Relaxed crystal structures

Ca2Co2Si (Immm), relaxed in r2SCAN:
{"group": "Immm", "cell": {"a": 4.065, "b": 4.905, "c": 9.347}, "sites": [["Ca", "4i", 0, 0, 0.3063], ["Co", "4g", 0, 0.2518, 0], ["Si", "2b", 0, 0.5, 0.5]]}

Ca2BeSi2 (Cmcm), relaxed in r2SCAN:
{"group": "Cmcm", "cell": {"a": 4.39, "b": 24.358, "c": 3.931}, "sites": [["Ca", "4c", 0, 0.4295, 0.25], ["Ca", "4c", 0, 0.7018, 0.25], ["Be", "4c", 0, 0.1184, 0.25], ["Si", "4c", 0, 0.0278, 0.25], ["Si", "4c", 0, 0.8358, 0.25]]}

Ca2AlSi2 (Cmcm), relaxed in r2SCAN:
{"group": "Cmcm", "cell": {"a": 4.464, "b": 25.394, "c": 4.071}, "sites": [["Ca", "4c", 0, 0.431, 0.25], ["Ca", "4c", 0, 0.7045, 0.25], ["Al", "4c", 0, 0.119, 0.25], ["Si", "4c", 0, 0.0232, 0.25], ["Si", "4c", 0, 0.8275, 0.25]]}

LiCa2Si2 (P4/mbm), relaxed in r2SCAN:
{"group": "P4/mbm", "cell": {"a": 7.458, "c": 4.261}, "sites": [["Ca", "4h", 0.1769, 0.6769, 0.5], ["Li", "2a", 0, 0, 0], ["Si", "4g", 0.3879, 0.8879, 0]]}

Ca2NiSi2 (Cmcm), relaxed in r2SCAN:
{"group": "Cmcm", "cell": {"a": 4.441, "b": 24.487, "c": 3.907}, "sites": [["Ca", "4c", 0, 0.4285, 0.25], ["Ca", "4c", 0, 0.7014, 0.25], ["Ni", "4c", 0, 0.1194, 0.25], ["Si", "4c", 0, 0.0284, 0.25], ["Si", "4c", 0, 0.8352, 0.25]]}
